Relaxed surfaces of LaNi2SbP (P4/nmm)

Miller indices refer to the conventional cell with roughly a = 4.3 Å, c = 9.8 Å. A slab's termination, or an adsorbate's site, needn't be the most stable one. Unless it was free, the lattice is the bulk crystal's, which may come from another functional.

A (110) slab (6 La, 12 Ni, 6 P and 6 Sb atoms), relaxed in RPBE with the first 17 atoms held:
30
Lattice="6.165 0 0 0 9.7986 0 0 0 24.8875" pbc="T T F"
P 4.624 4.899 7.101
Sb 0.026 1.318 8.076
Sb 3.056 8.48 8.076
La 3.106 2.623 8.184
La 6.142 7.175 8.184
Ni 0.001 3.909 8.378
Ni 3.082 5.89 8.378
Ni 1.541 0 9.653
Ni 4.624 0 9.653
P 1.541 4.899 9.653
P 4.624 4.899 9.653
Sb 3.083 1.345 11.194
La 0 2.658 11.194
Ni 3.083 4.008 11.194
Ni 0 5.79 11.194
La 3.083 7.141 11.194
Sb 0 8.453 11.194
Ni 1.541 0 12.713
Ni 4.624 0 12.733
P 4.624 4.899 12.72
P 1.541 4.899 12.79
Ni 6.152 3.94 14.04
Ni 3.095 5.859 14.04
Sb 0.009 1.379 14.31
La 3.098 2.605 14.286
La 6.149 7.193 14.286
Sb 3.073 8.42 14.31
P 4.624 4.899 15.338
Ni 1.541 0 15.631
Ni 4.624 0 15.628

A (110) slab (6 La, 12 Ni, 6 P and 6 Sb atoms), relaxed in RPBE with the first 19 atoms held:
30
Lattice="6.165 0 0 0 9.7986 0 0 0 24.8875" pbc="T T F"
Ni 1.541 0 6.771
Ni 4.624 0 6.764
P 4.624 4.899 7.072
Sb 0.006 1.389 8.075
La 3.097 2.602 8.108
La 6.151 7.197 8.108
Sb 3.077 8.41 8.075
Ni 0.009 3.948 8.36
Ni 3.073 5.851 8.36
Ni 1.541 0 9.653
Ni 4.624 0 9.653
P 1.541 4.899 9.653
P 4.624 4.899 9.653
Sb 3.083 1.345 11.194
La 0 2.658 11.194
Ni 3.083 4.008 11.194
Ni 0 5.79 11.194
La 3.083 7.141 11.194
Sb 0 8.453 11.194
Ni 1.541 0 12.73
P 4.624 4.899 12.716
Ni 4.624 0 12.8
P 1.541 4.899 12.804
Ni 6.142 3.905 14.026
Ni 3.105 5.893 14.026
La 3.108 2.627 14.211
La 6.14 7.172 14.211
Sb 0.041 1.322 14.325
Sb 3.042 8.477 14.325
P 4.624 4.899 15.313

A (110) slab with CO added as an adsorbate (1 C, 6 La, 12 Ni, 1 O, 6 P and 6 Sb atoms), relaxed in RPBE with the first 17 atoms held:
32
Lattice="6.165 0 0 0 9.7986 0 0 0 24.8875" pbc="T T F"
P 4.624 4.899 7.101
Sb 0.026 1.318 8.076
Sb 3.056 8.48 8.076
La 3.106 2.623 8.184
La 6.142 7.175 8.184
Ni 0.001 3.909 8.378
Ni 3.082 5.89 8.378
Ni 1.541 0 9.653
Ni 4.624 0 9.653
P 1.541 4.899 9.653
P 4.624 4.899 9.653
Sb 3.083 1.345 11.194
La 0 2.658 11.194
Ni 3.083 4.008 11.194
Ni 0 5.79 11.194
La 3.083 7.141 11.194
Sb 0 8.453 11.194
P 4.627 4.911 12.7
Ni 1.507 0.008 12.764
P 1.533 4.912 12.774
Ni 4.648 9.788 12.803
Ni 6.15 3.956 14.029
Ni 3.098 5.849 14.029
Sb 3.047 8.367 14.237
La 3.091 2.672 14.262
La 6.139 7.206 14.271
Sb 0.008 1.375 14.429
P 4.644 4.93 15.328
Ni 4.273 0.293 15.631
Ni 1.907 0.323 15.653
C 3.104 0.925 16.967
O 3.127 1.344 18.076

A (110) slab (6 La, 12 Ni, 6 P and 6 Sb atoms), relaxed in RPBE with the first 17 atoms held:
30
Lattice="6.165 0 0 0 9.7986 0 0 0 24.8875" pbc="T T F"
P 4.624 4.899 7.101
Sb 0.026 1.318 8.076
Sb 3.056 8.48 8.076
La 3.106 2.623 8.184
La 6.142 7.175 8.184
Ni 0.001 3.909 8.378
Ni 3.082 5.89 8.378
Ni 1.541 0 9.653
Ni 4.624 0 9.653
P 1.541 4.899 9.653
P 4.624 4.899 9.653
Sb 3.083 1.345 11.194
La 0 2.658 11.194
Ni 3.083 4.008 11.194
Ni 0 5.79 11.194
La 3.083 7.141 11.194
Sb 0 8.453 11.194
Ni 1.482 0.025 12.723
Ni 4.677 0.009 12.747
P 4.622 4.908 12.726
P 1.538 4.905 12.782
Ni 6.156 3.945 14.04
Ni 3.086 5.87 14.043
Sb 3.066 8.425 14.234
La 3.09 2.617 14.298
La 6.152 7.182 14.26
Sb 0.008 1.383 14.412
P 4.633 4.925 15.33
Ni 4.344 0.215 15.612
Ni 1.849 0.252 15.613

A (100) slab (4 La, 8 Ni, 4 P and 4 Sb atoms), relaxed in RPBE:
20
Lattice="4.3593 0 0 0 9.7986 0 0 0 22.179" pbc="T T F"
Sb 3.269 8.357 7.495
P 1.09 4.756 7.759
La 3.269 2.661 8.005
Ni 3.269 5.682 8.03
Ni 1.09 9.552 8.138
Ni 3.269 9.793 9.656
La 1.09 7.127 9.844
Ni 1.09 3.967 10.002
P 3.269 4.824 10.104
Sb 1.09 1.281 10.181
Sb 3.269 8.518 11.998
P 1.09 4.974 12.075
Ni 3.269 5.831 12.177
La 3.269 2.672 12.335
Ni 1.09 0.005 12.523
Ni 3.269 0.247 14.041
Ni 1.09 4.116 14.149
La 1.09 7.137 14.174
P 3.269 5.043 14.42
Sb 1.09 1.442 14.684

A (100) slab with C added as an adsorbate (1 C, 8 La, 16 Ni, 8 P and 8 Sb atoms), relaxed in RPBE with the first 20 atoms held:
41
Lattice="8.7187 0 0 0 9.7986 0 0 0 22.179" pbc="T T F"
Sb 3.269 8.357 6.245
Sb 7.629 8.357 6.245
P 1.09 4.756 6.509
P 5.449 4.756 6.509
La 3.269 2.661 6.755
La 7.629 2.661 6.755
Ni 3.269 5.682 6.78
Ni 7.629 5.682 6.78
Ni 1.09 9.552 6.888
Ni 5.449 9.552 6.888
Ni 3.269 9.793 8.406
Ni 7.629 9.793 8.406
La 1.09 7.127 8.594
La 5.449 7.127 8.594
Ni 1.09 3.967 8.752
Ni 5.449 3.967 8.752
Sb 1.09 1.281 8.931
Sb 5.449 1.281 8.931
P 3.269 4.824 8.854
P 7.629 4.824 8.854
Sb 3.33 8.505 10.742
Sb 7.569 8.505 10.742
P 1.09 4.996 10.791
P 5.449 4.936 10.856
Ni 3.295 5.82 10.931
Ni 7.603 5.82 10.931
La 3.254 2.664 11.145
La 7.645 2.664 11.145
Ni 1.09 9.723 11.143
Ni 5.449 0.029 11.329
Ni 2.954 0.229 12.874
Ni 7.945 0.229 12.874
Ni 5.449 4.086 12.941
Ni 1.09 4.198 12.896
La 1.09 7.124 12.935
La 5.449 7.146 12.961
C 1.09 9.697 13.038
P 3.308 5.042 13.179
P 7.59 5.042 13.179
Sb 5.449 1.372 13.463
Sb 1.09 1.893 14.002

A (100) slab with C added as an adsorbate (1 C, 8 La, 16 Ni, 8 P and 8 Sb atoms), relaxed in RPBE with the first 20 atoms held:
41
Lattice="8.7187 0 0 0 9.7986 0 0 0 22.179" pbc="T T F"
Sb 3.269 8.357 6.245
Sb 7.629 8.357 6.245
P 1.09 4.756 6.509
P 5.449 4.756 6.509
La 3.269 2.661 6.755
La 7.629 2.661 6.755
Ni 3.269 5.682 6.78
Ni 7.629 5.682 6.78
Ni 1.09 9.552 6.888
Ni 5.449 9.552 6.888
Ni 3.269 9.793 8.406
Ni 7.629 9.793 8.406
La 1.09 7.127 8.594
La 5.449 7.127 8.594
Ni 1.09 3.967 8.752
Ni 5.449 3.967 8.752
Sb 1.09 1.281 8.931
Sb 5.449 1.281 8.931
P 3.269 4.824 8.854
P 7.629 4.824 8.854
Sb 7.61 8.509 10.741
Sb 3.261 8.563 10.715
P 1.023 4.926 10.854
P 5.399 4.903 10.887
Ni 7.604 5.791 10.946
Ni 3.167 5.881 10.917
La 7.681 2.644 11.103
La 3.326 2.676 11.106
Ni 1.097 0.059 11.251
Ni 5.458 9.773 11.288
Ni 3.289 0.228 12.8
Ni 7.695 0.229 12.789
C 2.863 5.635 12.875
La 5.309 6.995 12.901
Ni 5.7 3.937 13.008
Ni 1.41 4.177 13.001
La 0.982 7.263 12.959
P 7.743 5.035 13.184
Sb 5.503 1.313 13.48
Sb 1.143 1.445 13.456
P 3.657 4.419 13.839

A (100) slab with CH3 added as an adsorbate (1 C, 3 H, 8 La, 16 Ni, 8 P and 8 Sb atoms), relaxed in RPBE with the first 20 atoms held:
44
Lattice="8.7187 0 0 0 9.7986 0 0 0 22.179" pbc="T T F"
Sb 3.269 8.357 6.245
Sb 7.629 8.357 6.245
P 1.09 4.756 6.509
P 5.449 4.756 6.509
La 3.269 2.661 6.755
La 7.629 2.661 6.755
Ni 3.269 5.682 6.78
Ni 7.629 5.682 6.78
Ni 1.09 9.552 6.888
Ni 5.449 9.552 6.888
Ni 3.269 9.793 8.406
Ni 7.629 9.793 8.406
La 1.09 7.127 8.594
La 5.449 7.127 8.594
Ni 1.09 3.967 8.752
Ni 5.449 3.967 8.752
Sb 1.09 1.281 8.931
Sb 5.449 1.281 8.931
P 3.269 4.824 8.854
P 7.629 4.824 8.854
Sb 3.269 8.553 10.749
P 1.089 4.975 10.837
P 5.449 4.975 10.837
Sb 7.629 8.504 10.766
Ni 3.269 5.817 10.917
Ni 7.629 5.823 10.927
La 3.269 2.613 11.086
La 7.629 2.664 11.076
Ni 1.09 0.016 11.242
Ni 5.449 0.016 11.241
Ni 7.628 0.286 12.762
Ni 1.084 4.103 12.891
Ni 5.454 4.103 12.89
La 1.195 7.196 12.99
La 5.344 7.196 12.99
P 3.269 4.981 13.129
Ni 3.268 9.633 13.105
P 7.629 5.045 13.154
Sb 1.113 1.416 13.387
Sb 5.424 1.416 13.387
C 3.273 8.487 14.82
H 2.416 7.862 15.175
H 4.144 7.886 15.178
H 3.261 9.34 15.518

A (100) slab with CH3 added as an adsorbate (1 C, 3 H, 8 La, 16 Ni, 8 P and 8 Sb atoms), relaxed in RPBE with the first 20 atoms held:
44
Lattice="8.7187 0 0 0 9.7986 0 0 0 22.179" pbc="T T F"
Sb 3.269 8.357 6.245
Sb 7.629 8.357 6.245
P 1.09 4.756 6.509
P 5.449 4.756 6.509
La 3.269 2.661 6.755
La 7.629 2.661 6.755
Ni 3.269 5.682 6.78
Ni 7.629 5.682 6.78
Ni 1.09 9.552 6.888
Ni 5.449 9.552 6.888
Ni 3.269 9.793 8.406
Ni 7.629 9.793 8.406
La 1.09 7.127 8.594
La 5.449 7.127 8.594
Ni 1.09 3.967 8.752
Ni 5.449 3.967 8.752
Sb 1.09 1.281 8.931
Sb 5.449 1.281 8.931
P 3.269 4.824 8.854
P 7.629 4.824 8.854
Sb 3.263 8.525 10.738
Sb 7.635 8.525 10.738
P 5.449 4.971 10.834
P 1.09 4.964 10.895
Ni 3.288 5.846 10.899
Ni 7.611 5.846 10.899
La 3.245 2.675 11.103
La 7.653 2.674 11.104
Ni 1.09 0.016 11.261
Ni 5.449 0.01 11.255
Ni 3.275 0.216 12.809
Ni 7.623 0.215 12.809
Ni 5.449 4.086 12.901
La 5.449 7.202 12.923
La 1.09 7.143 12.968
P 3.357 5.062 13.091
P 7.541 5.062 13.091
Ni 1.09 4.276 13.161
Sb 5.449 1.408 13.432
Sb 1.09 1.353 13.46
C 1.09 4.756 15.123
H 1.088 5.837 15.39
H 0.19 4.319 15.574
H 1.991 4.322 15.574

A (100) slab (8 La, 16 Ni, 8 P and 8 Sb atoms), relaxed in RPBE with the first 20 atoms held:
40
Lattice="8.7187 0 0 0 9.7986 0 0 0 22.179" pbc="T T F"
Sb 3.269 8.357 6.245
Sb 7.629 8.357 6.245
P 1.09 4.756 6.509
P 5.449 4.756 6.509
La 3.269 2.661 6.755
La 7.629 2.661 6.755
Ni 3.269 5.682 6.78
Ni 7.629 5.682 6.78
Ni 1.09 9.552 6.888
Ni 5.449 9.552 6.888
Ni 3.269 9.793 8.406
Ni 7.629 9.793 8.406
La 1.09 7.127 8.594
La 5.449 7.127 8.594
Ni 1.09 3.967 8.752
Ni 5.449 3.967 8.752
Sb 1.09 1.281 8.931
Sb 5.449 1.281 8.931
P 3.269 4.824 8.854
P 7.629 4.824 8.854
Sb 3.269 8.524 10.747
Sb 7.629 8.523 10.747
P 1.089 4.964 10.836
P 5.449 4.964 10.835
Ni 3.269 5.823 10.93
Ni 7.629 5.823 10.929
La 3.269 2.666 11.098
La 7.629 2.668 11.095
Ni 1.089 0.008 11.274
Ni 5.449 0.008 11.273
Ni 3.268 0.25 12.796
Ni 7.628 0.244 12.799
Ni 1.09 4.12 12.911
Ni 5.448 4.12 12.911
La 1.089 7.143 12.933
La 5.449 7.143 12.932
P 3.269 5.052 13.183
P 7.629 5.052 13.181
Sb 1.089 1.431 13.445
Sb 5.449 1.431 13.444
